Crystal record: ZnBiS2Cl (C2/m)

ZnBiS2Cl was modelled from CaBiS2Cl (C2/m; itself a constructed crystal) by replacing Ca by Zn.

We optimised the atoms and lattice with plane-wave r2SCAN, keeping the symmetry. We then ran the hybrid DD-RSH-CAM+SOC on the result. For comparison we relaxed it with the hybrid HSE06 and PBEsol.

Computing times, on virtual CPUs of a shared AMD EPYC server
Method | k-points | One run
r2SCAN | 7×7×3 | 88 s on 1 CPU
PBEsol | 7×7×3 | 50 s on 1 CPU
DD-RSH-CAM+SOC | 4×4×2 | 6.8 min on 4 CPUs
HSE06 | 4×4×2 | 92 s on 1 CPU
One run is the wall time to compute the 10-atom cell from scratch, at fixed geometry with those k-points, plus any analysis of its bands, orbitals and charges, which differs between methods. One run of DD-RSH-CAM+SOC leaves out the run for its permittivity. Semilocal runs correct the energies, forces and stresses of HSE06 for a coarse k-mesh, and a single run's time leaves them out.

A machine-learned potential finds that this structure, once disturbed, distorts and gains at least 10 meV per atom. The formation energy's elemental references include the S8 molecule. DD-RSH-CAM is a range-separated dielectric-dependent hybrid on PBE, with full exact exchange at short range and a share 1/ε∞ at long range. Its range is here the published mean, and isn't fitted. By the cell's electronic permittivity in r2SCAN, 1/ε∞ is 13.0%. The HSE06 k-mesh is coarse, which can put its gap about 0.05 eV off.

data_ZnBiS2Cl
_symmetry_space_group_name_H-M 'C2/m'
_symmetry_Int_Tables_number 12
_cell_length_a 12.369
_cell_length_b 3.877
_cell_length_c 9.075
_cell_angle_alpha 90
_cell_angle_beta 91.41
_cell_angle_gamma 90
loop_
_atom_site_label
_atom_site_fract_x
_atom_site_fract_y
_atom_site_fract_z
S1 0.0677 0 0.2492
S2 0.3631 0 0.4473
Cl1 0.3687 0 0.0578
Zn1 0 0 0
Zn2 0 0 0.5
Bi1 0.2824 0 0.7107

Bi has 5 S at 2.61 to 2.99 Å.

At 0 K, r2SCAN finds a vibration that is very soft or unstable.

Property | r2SCAN | HSE06 | PBEsol | DD-RSH-CAM+SOC
Band gap (eV) | 2.48 | 3.00 | 2.01 | 2.68
Formation energy (eV/atom) | −0.796 | −0.714 | −0.691 | n/a
Volume per atom (Å³) | 21.76 | 21.96 | 20.92 | n/a
Bulk modulus (GPa) | n/a | 42 | 55 | n/a
Long-wavelength refractive index | 2.78 | n/a | 3.05 | n/a
Shear modulus (GPa) | n/a | 24 | 27 | n/a
Debye temperature from elasticity (K) | n/a | 241 | 257 | n/a

In r2SCAN the gap is indirect; the valence edge is mainly S p.